Relaxed surfaces of Ba3Tl2O6 (I4/mmm)

Miller indices refer to the conventional cell with roughly a = 4.3 Å, c = 22.1 Å. A slab's termination, or an adsorbate's site, needn't be the most stable one. Unless it was free, the lattice is the bulk crystal's, which may come from another functional.

A (101) slab (9 Ba, 18 O and 6 Tl atoms), relaxed in r2SCAN:
33
Lattice="4.3429 0 0 -2.1715 10.9752 0 0 0 27.8661" pbc="T T F"
O 0 2.202 7.999
Tl 2.171 2.693 8.11
O 2.171 4.589 9.098
Ba 2.171 7.074 9.271
O 0 8.839 9.255
Ba 2.171 10.903 9.596
O 2.171 1.416 9.966
Ba 0 3.865 10.591
O 0 6.3 11.177
Tl 0 8.489 11.411
O 2.171 8.829 11.455
O 0 1.251 12.069
Tl 2.171 1.639 12.18
O 2.171 3.75 12.725
Ba 2.171 6.263 13.214
O 0 8.418 13.609
Ba 2.171 10.116 13.933
O 2.171 0.839 14.257
Ba 0 2.994 14.652
O 0 5.507 15.141
Tl 0 7.618 15.686
O 2.171 8.005 15.797
O 0 0.428 16.411
Tl 2.171 0.767 16.455
O 2.171 2.956 16.689
Ba 2.171 5.392 17.275
O 0 7.841 17.9
Ba 2.171 9.329 18.271
O 2.171 0.418 18.611
Ba 0 2.183 18.595
O 0 4.668 18.768
Tl 0 6.564 19.756
O 2.171 7.055 19.867

A (110) slab (12 Ba, 24 O and 8 Tl atoms), relaxed in r2SCAN with the first 18 atoms held:
44
Lattice="6.1418 0 0 -3.0709 10.7583 0 0 0 28.0836" pbc="T T F"
Ba 3.071 0 12.506
Tl 0 2.177 12.506
Ba 3.071 3.916 12.506
O 0 4.343 12.506
O 3.071 6.415 12.506
Ba 0 6.842 12.506
Tl 3.071 8.581 12.506
O 1.535 1.782 14.042
O 4.606 1.782 14.042
O -1.535 8.976 14.042
O 1.535 8.976 14.042
Ba 0 0 15.577
Tl 3.071 2.177 15.577
Ba 0 3.916 15.577
O 3.071 4.343 15.577
O 0 6.415 15.577
Ba 3.071 6.842 15.577
Tl 0 8.581 15.577
O 4.89 2.086 8.195
O -1.819 8.672 8.195
Ba 0 0 9.271
Tl 3.252 2.207 9.366
Tl -0.181 8.552 9.366
Ba 0.092 3.988 9.628
Ba 2.979 6.77 9.628
O 2.933 4.317 9.891
O 0.138 6.442 9.891
O 1.587 1.699 10.54
O 1.484 9.059 10.54
O 4.689 1.661 11.113
O -1.619 9.097 11.113
O 1.619 1.661 16.971
O 1.452 9.097 16.971
O 4.657 1.699 17.544
O -1.587 9.059 17.544
O -0.138 4.317 18.192
O 3.209 6.442 18.192
Ba 3.163 3.988 18.455
Ba -0.092 6.77 18.455
Tl 0.181 2.207 18.718
Tl 2.89 8.552 18.718
Ba 3.071 0 18.812
O 1.819 2.086 19.888
O 1.252 8.672 19.888

A (100) slab (15 Ba, 30 O and 10 Tl atoms), relaxed in r2SCAN:
55
Lattice="4.3429 0 0 0 21.5165 0 0 0 24.4858" pbc="T T F"
Tl 2.171 2.431 7.945
O 0 8.918 7.863
Ba 2.171 10.758 7.898
O 0 12.599 7.863
Tl 2.171 19.086 7.945
O 0 2.014 7.976
O 0 19.502 7.976
Ba 2.171 6.9 8.261
Ba 2.171 14.617 8.261
O 2.171 4.502 8.493
O 2.171 17.014 8.493
Ba 0 0 9.969
Tl 0 8.758 10.047
O 2.171 9.117 10.018
O 2.171 12.4 10.018
Tl 0 12.759 10.047
O 2.171 1.717 10.06
O 0 6.569 10.124
O 0 14.947 10.124
O 2.171 19.799 10.06
Ba 0 3.969 10.166
Ba 0 17.548 10.166
O 0 1.794 12.243
Tl 2.171 2.158 12.243
O 2.171 4.367 12.243
Ba 2.171 6.863 12.243
O 0 9.013 12.243
Ba 2.171 10.758 12.243
O 0 12.503 12.243
Ba 2.171 14.653 12.243
O 2.171 17.149 12.243
Tl 2.171 19.359 12.243
O 0 19.722 12.243
Ba 0 3.969 14.32
Ba 0 17.548 14.32
O 2.171 1.717 14.426
O 0 6.569 14.362
Tl 0 8.758 14.439
Tl 0 12.759 14.439
O 0 14.947 14.362
O 2.171 19.799 14.426
Ba 0 0 14.517
O 2.171 9.117 14.468
O 2.171 12.4 14.468
O 2.171 4.502 15.993
O 2.171 17.014 15.993
Ba 2.171 6.9 16.225
Ba 2.171 14.617 16.225
O 0 2.014 16.51
Tl 2.171 2.431 16.54
Tl 2.171 19.086 16.54
O 0 19.502 16.51
O 0 8.918 16.622
Ba 2.171 10.758 16.588
O 0 12.599 16.622

A (102) slab (18 Ba, 36 O and 12 Tl atoms), relaxed in r2SCAN with the first 28 atoms held:
66
Lattice="4.3429 0 0 0 23.2036 0 0 0 29.6157" pbc="T T F"
Ba 0 21.578 12.315
O 2.171 16.737 12.703
Ba 2.171 5.532 12.863
O 2.171 0.027 12.982
O 2.171 11.628 12.982
Tl 0 11.995 13.13
Tl 2.171 18.746 13.513
O 0 7.511 13.661
O 0 19.113 13.661
Ba 0 2.006 13.781
O 0 14.004 13.941
Ba 2.171 9.163 14.328
O 0 4.323 14.716
Ba 0 16.321 14.876
O 0 10.816 14.996
O 0 22.417 14.996
Tl 2.171 22.784 15.143
Tl 0 6.331 15.527
O 2.171 6.698 15.675
O 2.171 18.3 15.675
Ba 2.171 12.795 15.794
O 2.171 1.589 15.954
Ba 0 19.952 16.342
O 2.171 15.112 16.73
Ba 2.171 3.906 16.89
O 2.171 10.003 17.009
O 2.171 21.605 17.009
Tl 0 10.369 17.157
O 2.171 4.616 8.869
O 2.171 13.231 9.04
Ba 2.171 6.973 9.194
Tl 0 13.703 9.228
O 0 8.864 9.54
Ba 0 3.736 9.765
Ba 2.171 10.733 10.237
O 0 15.432 10.481
O 0 0.862 10.816
O 0 5.964 10.933
O 0 12.188 10.899
Tl 2.171 1.188 11.098
Ba 0 17.805 11.147
Tl 0 8.068 11.544
O 2.171 19.766 11.585
O 2.171 8.387 11.695
Ba 2.171 14.386 11.853
O 2.171 3.069 12.148
Ba 0 0.577 17.578
Tl 2.171 17.154 17.618
O 0 17.403 17.662
O 0 6.16 17.758
O 0 12.425 17.769
O 0 2.965 18.227
Ba 2.171 7.595 18.37
Ba 0 14.637 18.833
O 0 9.499 19.167
O 2.171 19.141 19.198
Tl 2.171 21.236 19.187
O 0 21.832 19.325
Tl 0 4.689 19.485
Ba 2.171 11.168 19.587
O 2.171 5.154 19.65
O 2.171 16.467 19.767
O 2.171 13.448 20.343
Ba 0 18.077 20.281
Tl 2.171 15.175 21.557
O 0 15.762 21.735
